Relaxed crystal structures

EuPt2As2 (P4/nmm), relaxed in r2SCAN:
{"group": "P4/nmm", "origin": 2, "cell": {"a": 4.464, "c": 9.815}, "sites": [["Eu", "2c", 0.25, 0.25, 0.2514], ["Pt", "2a", 0.75, 0.25, 0], ["Pt", "2c", 0.25, 0.25, 0.6185], ["As", "2b", 0.75, 0.25, 0.5], ["As", "2c", 0.25, 0.25, 0.8697]]}

EuPt2Si2 (P4/nmm), relaxed in r2SCAN:
{"group": "P4/nmm", "origin": 2, "cell": {"a": 4.25, "c": 9.856}, "sites": [["Eu", "2c", 0.25, 0.25, 0.2557], ["Pt", "2a", 0.75, 0.25, 0], ["Pt", "2c", 0.25, 0.25, 0.6229], ["Si", "2b", 0.75, 0.25, 0.5], ["Si", "2c", 0.25, 0.25, 0.8701]]}

EuPt2Al2 (P4/nmm), relaxed in r2SCAN:
{"group": "P4/nmm", "origin": 2, "cell": {"a": 4.328, "c": 10.223}, "sites": [["Eu", "2c", 0.25, 0.25, 0.2454], ["Pt", "2a", 0.75, 0.25, 0], ["Pt", "2c", 0.25, 0.25, 0.6309], ["Al", "2b", 0.75, 0.25, 0.5], ["Al", "2c", 0.25, 0.25, 0.8768]]}

EuLu2Pt2 (Cmmm), relaxed in r2SCAN:
{"group": "Cmmm", "cell": {"a": 4.431, "b": 15.829, "c": 3.606}, "sites": [["Eu", "2a", 0, 0, 0], ["Pt", "4i", 0, 0.1883, 0], ["Lu", "4j", 0, 0.334, 0.5]]}

EuTh2As2 (R-3m), relaxed in r2SCAN:
{"group": "R-3m", "cell": {"a": 4.138, "c": 30.519}, "sites": [["Eu", "3a", 0, 0, 0], ["As", "6c", 0, 0, 0.3951], ["Th", "6c", 0, 0, 0.2152]]}

EuTh2As2 (Pnma), relaxed in r2SCAN:
{"group": "Pnma", "cell": {"a": 11.755, "b": 4.169, "c": 11.495}, "sites": [["Eu", "4c", 0.0493, 0.25, 0.8784], ["Th", "4c", 0.8888, 0.25, 0.563], ["Th", "4c", 0.2242, 0.25, 0.2094], ["As", "4c", 0.9784, 0.25, 0.3094], ["As", "4c", 0.2971, 0.25, 0.5058]]}

Th3As2 (Pnma), no spin, relaxed in r2SCAN:
{"group": "Pnma", "cell": {"a": 11.735, "b": 4.112, "c": 11.613}, "sites": [["Th", "4c", 0.0522, 0.25, 0.8757], ["Th", "4c", 0.8868, 0.25, 0.5636], ["Th", "4c", 0.2195, 0.25, 0.2055], ["As", "4c", 0.9776, 0.25, 0.3094], ["As", "4c", 0.3041, 0.25, 0.5027]]}

EuPt2Al2 (I4/mmm), relaxed in r2SCAN:
{"group": "I4/mmm", "cell": {"a": 4.136, "c": 11.245}, "sites": [["Eu", "2a", 0, 0, 0], ["Al", "4d", 0, 0.5, 0.25], ["Pt", "4e", 0, 0, 0.3776]]}

EuY2Pt2 (R-3), relaxed in r2SCAN:
{"group": "R-3", "cell": {"a": 8.849, "c": 16.549}, "sites": [["Eu", "3a", 0, 0, 0], ["Eu", "6c", 0, 0, 0.2013], ["Y", "18f", 0.0849, 0.4103, 0.074], ["Pt", "18f", 0.3204, 0.2799, 0.0963]]}

EuPt2Al2 (P4/nmm), relaxed in r2SCAN:
{"group": "P4/nmm", "origin": 2, "cell": {"a": 4.3, "c": 10.34}, "sites": [["Eu", "2c", 0.25, 0.25, 0.2478], ["Pt", "2a", 0.75, 0.25, 0], ["Pt", "2c", 0.25, 0.25, 0.6313], ["Al", "2b", 0.75, 0.25, 0.5], ["Al", "2c", 0.25, 0.25, 0.8752]]}

EuPt2Al2 (Fmmm), relaxed in r2SCAN:
{"group": "Fmmm", "cell": {"a": 5.838, "b": 6.387, "c": 10.426}, "sites": [["Eu", "4a", 0, 0, 0], ["Pt", "8f", 0.25, 0.25, 0.25], ["Al", "8i", 0, 0, 0.368]]}

EuPt2Al2 (P-3m1), relaxed in r2SCAN:
{"group": "P-3m1", "cell": {"a": 4.167, "c": 7.093}, "sites": [["Eu", "1a", 0, 0, 0], ["Pt", "2d", "1/3", "2/3", 0.2803], ["Al", "2d", "1/3", "2/3", 0.6317]]}
